Relaxed surfaces of InGa3As4 (P-43m)

Miller indices refer to the conventional cell with roughly a = 5.9 Å. A slab's termination, or an adsorbate's site, needn't be the most stable one. Unless it was free, the lattice is the bulk crystal's, which may come from another functional.

A (110) slab (12 As, 9 Ga and 3 In atoms), relaxed in r2SCAN+rVV10 with the first 8 atoms held:
24
Lattice="5.7568 0 0 0 8.1414 0 0 0 24.595" pbc="T T F"
As 1.495 4.071 11.241
Ga 2.878 2.035 11.319
Ga 2.878 6.106 11.319
As 1.495 0 11.397
Ga 0 0 13.354
As 4.262 1.957 13.354
In 0 4.071 13.354
As 4.262 6.184 13.354
As 1.474 0 6.905
As 1.246 4.071 7.07
Ga 2.497 2.066 7.7
Ga 2.497 6.076 7.7
In 0.078 0 9.163
Ga 0.034 4.071 9.229
As 4.306 2.112 9.313
As 4.306 6.03 9.313
As 1.52 0 15.316
Ga 2.924 2.026 15.446
Ga 2.924 6.116 15.446
As 1.534 4.071 15.471
Ga 5.364 4.071 16.936
In 5.371 0 17.049
As 4.078 2.152 17.626
As 4.078 5.989 17.626

A (100) slab (12 As, 9 Ga and 3 In atoms), relaxed in r2SCAN+rVV10:
24
Lattice="5.7568 0 0 0 5.7568 0 0 0 31.6105" pbc="T T F"
Ga 2.878 0 8.341
As 4.379 1.73 8.432
As 1.377 4.027 8.432
In 0 0 9.962
Ga 2.878 2.878 10.09
As 1.472 1.475 11.544
As 4.284 4.282 11.544
Ga 2.878 0 12.925
Ga 0 2.878 12.929
As 4.257 1.499 14.311
As 1.5 4.258 14.311
In 0 0 15.805
Ga 2.878 2.878 15.805
As 1.499 1.5 17.3
As 4.258 4.257 17.3
Ga 2.878 0 18.682
Ga 0 2.878 18.685
As 4.282 1.472 20.067
As 1.475 4.284 20.067
Ga 2.878 2.878 21.521
In 0 0 21.649
As 1.73 1.377 23.178
As 4.027 4.379 23.178
Ga 0 2.878 23.27

A (210) slab (16 As, 12 Ga and 4 In atoms), relaxed in r2SCAN+rVV10 with the first 14 atoms held:
32
Lattice="5.7568 0 0 0 12.8727 0 0 0 25.9254" pbc="T T F"
Ga 2.878 5.149 11.032
Ga 0 11.585 11.032
As 4.262 0.569 11.651
As 1.495 7.055 11.75
In 0 2.575 12.319
Ga 2.878 9.011 12.319
As 1.495 10.967 12.888
As 4.262 4.58 12.987
Ga 2.878 0 13.606
Ga 0 6.436 13.606
As 4.262 8.293 14.225
As 1.495 1.906 14.324
Ga 2.878 3.862 14.894
In 0 10.298 14.894
As 3.917 2.181 7.692
In 5.679 0.483 8.122
As 3.997 5.807 8.912
Ga 5.262 3.792 8.97
As 1.664 11.907 9.139
Ga 2.793 1.185 9.745
In 5.349 7.659 10.112
As 1.478 3.233 10.278
As 4.104 9.883 10.313
As 4.272 12.333 15.544
As 1.252 5.645 15.635
Ga 2.442 7.737 15.727
Ga 5.694 1.389 16.181
As 4.448 3.451 16.854
Ga 2.418 11.594 16.931
As 1.355 9.462 17.061
Ga 2.841 1.941 17.556
As 1.182 0.443 18.186

A (331) slab (32 As, 24 Ga and 8 In atoms), relaxed in r2SCAN+rVV10 with the first 24 atoms held:
64
Lattice="8.1414 0 0 4.0707 17.7438 0 0 0 25.2486" pbc="T T F"
As 2.114 2.281 11.132
As 6.028 2.281 11.132
As 8.141 11.278 11.081
As 4.071 11.243 11.234
Ga 4.071 3.736 11.475
In 8.141 3.736 11.475
Ga 6.106 12.607 11.475
Ga 10.177 12.607 11.475
As 8.141 16.882 12.402
As 2.114 7.884 12.453
As 6.028 7.884 12.453
As 4.071 16.846 12.554
Ga 2.035 0.467 12.796
Ga 6.106 0.467 12.796
Ga 4.071 9.339 12.796
In 8.141 9.339 12.796
As 4.071 4.741 13.723
As 6.028 13.487 13.774
As 10.255 13.487 13.774
As 8.141 4.705 13.875
Ga 2.035 6.07 14.116
Ga 6.106 6.07 14.116
Ga 4.071 14.942 14.116
In 8.141 14.942 14.116
As 1.917 3.002 6.983
As 6.224 3.002 6.983
In 4.071 4.096 7.841
Ga 8.141 4.097 7.913
As 6.221 8.672 8.23
As 10.062 8.672 8.23
As 4.071 17.617 8.269
Ga 1.905 1.29 8.794
Ga 6.237 1.29 8.794
As 4.071 0.059 8.998
In 4.071 9.789 9.099
Ga 8.141 9.738 9.209
As 6.173 14.235 9.69
As 10.11 14.235 9.69
As 8.141 5.697 9.754
As 4.071 5.66 9.912
Ga 2.037 7.049 10.089
Ga 6.104 7.049 10.089
In 4.071 15.789 10.115
Ga 8.141 15.616 10.181
Ga 5.999 11.463 15.001
Ga 10.283 11.463 15.001
As 1.961 1.381 15.089
As 6.18 1.381 15.089
As 4.071 10.042 15.232
As 8.141 10.311 15.374
Ga 8.141 2.802 15.493
In 4.071 2.837 15.567
Ga 8.141 7.989 16.249
Ga 6.068 16.965 16.198
Ga 10.214 16.965 16.198
As 2.173 7.042 16.415
As 5.968 7.042 16.415
As 4.071 15.597 16.527
As 8.141 15.766 16.661
Ga 1.99 4.863 17.483
Ga 6.152 4.863 17.483
In 4.071 8.71 17.822
As 8.141 3.511 17.869
As 4.071 3.718 18.07

A (310) slab (48 As, 36 Ga and 12 In atoms), relaxed in r2SCAN+rVV10:
96
Lattice="11.5137 0 0 0 18.2047 0 0 0 25.3329" pbc="T T F"
As 4.911 17.442 7.198
As 4.845 8.454 7.365
As 1.55 15.603 7.797
As 6.891 16.031 7.774
As 1.269 6.592 7.929
As 6.649 6.802 7.914
Ga 2.247 4.424 7.963
Ga 2.282 13.343 7.997
In 5.396 1.446 8.401
In 0.456 2.522 8.429
Ga 5.438 10.416 8.592
Ga 0.531 11.684 8.63
As 9.785 3.832 8.792
As 9.881 12.694 8.776
As 4.335 3.733 9.03
Ga 3 7.957 9.001
As 4.397 12.585 8.989
Ga 3.144 17.031 8.982
Ga 8.137 7.997 9.36
Ga 8.174 17.232 9.413
Ga 11.412 5.487 9.72
In 11.457 14.631 9.677
In 5.923 14.609 9.812
As 1.651 0.721 9.895
Ga 5.781 5.578 9.91
As 1.705 9.96 9.893
As 7.373 10.173 9.982
As 7.251 1.087 10.169
As 9.982 7.244 10.739
Ga 2.923 2.672 10.845
Ga 8.799 2.914 10.804
As 10.01 16.484 10.822
Ga 2.991 11.816 10.938
Ga 8.835 11.983 10.851
As 4.24 7.158 10.952
As 4.362 16.359 10.987
As 1.466 4.576 11.555
As 7.256 4.664 11.662
In 0.063 9.087 11.719
As 1.484 13.65 11.685
Ga 0.092 18.199 11.684
In 5.789 9.074 11.824
As 7.298 13.652 11.82
Ga 5.794 18.177 11.869
As 10.105 1.75 12.539
Ga 8.591 6.465 12.633
As 4.32 1.764 12.65
Ga 2.834 6.278 12.7
As 10.077 10.98 12.683
Ga 2.883 15.42 12.668
Ga 8.64 15.528 12.665
As 4.349 10.993 12.794
In 0.032 3.669 13.509
Ga 0.037 12.771 13.464
As 1.541 17.296 13.513
In 5.82 3.657 13.614
Ga 5.849 12.749 13.649
As 7.24 17.298 13.648
As 1.499 8.08 13.671
As 7.223 8.167 13.777
As 10.119 14.589 14.346
Ga 8.747 0.928 14.395
As 9.997 5.586 14.381
Ga 3.078 0.76 14.482
Ga 3.042 9.829 14.529
Ga 8.68 10.071 14.488
As 4.253 14.464 14.511
As 4.225 5.5 14.594
As 1.494 11.656 15.164
As 1.617 2.57 15.351
As 7.461 2.783 15.44
Ga 0.024 7.165 15.422
As 7.408 12.022 15.437
In 0.166 16.339 15.521
Ga 5.655 7.257 15.613
In 5.7 16.317 15.656
Ga 2.417 13.716 15.919
Ga 2.38 4.747 15.973
As 10.154 0.158 16.344
Ga 8.757 4.786 16.332
As 10.092 9.01 16.303
Ga 8.901 13.917 16.351
As 4.028 8.911 16.541
As 4.125 0.049 16.556
Ga 6.288 1.059 16.703
Ga 11.195 2.327 16.741
In 6.212 10.221 16.904
In 11.153 11.298 16.932
Ga 8.039 17.605 17.336
As 0.893 5.942 17.419
As 7.026 6.151 17.404
Ga 8.004 8.319 17.37
As 7.307 15.345 17.536
As 1.135 14.917 17.559
As 10.602 4.289 17.968
As 10.668 13.506 18.135

A (110) slab (24 As, 18 Ga and 6 In atoms), relaxed in r2SCAN+rVV10:
48
Lattice="8.1414 0 0 0 11.5137 0 0 0 26.7087" pbc="T T F"
As 0 9.988 6.917
As 4.071 10.257 7.066
Ga 2.079 9.073 7.701
Ga 6.063 9.073 7.701
As 2.136 1.585 9.015
As 6.006 1.585 9.015
In 0 0.099 9.088
Ga 4.071 0.103 9.206
As 2.123 7.198 9.297
As 6.018 7.198 9.297
In 0 5.82 9.692
Ga 4.071 5.891 9.812
Ga 2.014 2.61 11.177
Ga 6.127 2.61 11.177
As 4.071 9.969 11.16
As 4.071 4.033 11.287
As 0 10.022 11.271
Ga 2.02 8.626 11.419
Ga 6.121 8.626 11.419
As 0 4.035 11.487
As 1.957 1.386 13.335
As 6.184 1.386 13.335
Ga 0 11.403 13.302
In 4.071 11.385 13.33
Ga 0 5.646 13.407
In 4.071 5.628 13.379
As 1.957 7.143 13.374
As 6.184 7.143 13.374
As 0 9.792 15.221
Ga 2.02 2.869 15.289
Ga 6.121 2.869 15.289
As 0 4.265 15.438
As 4.071 9.79 15.422
As 4.071 4.212 15.549
Ga 2.014 8.367 15.532
Ga 6.127 8.367 15.532
Ga 4.071 0.135 16.896
In 0 0.063 17.016
As 2.123 1.441 17.412
As 6.018 1.441 17.412
Ga 4.071 5.859 17.503
In 0 5.856 17.621
As 2.136 7.342 17.693
As 6.006 7.342 17.693
Ga 2.079 3.317 19.008
Ga 6.063 3.317 19.008
As 4.071 4.501 19.642
As 0 4.231 19.792
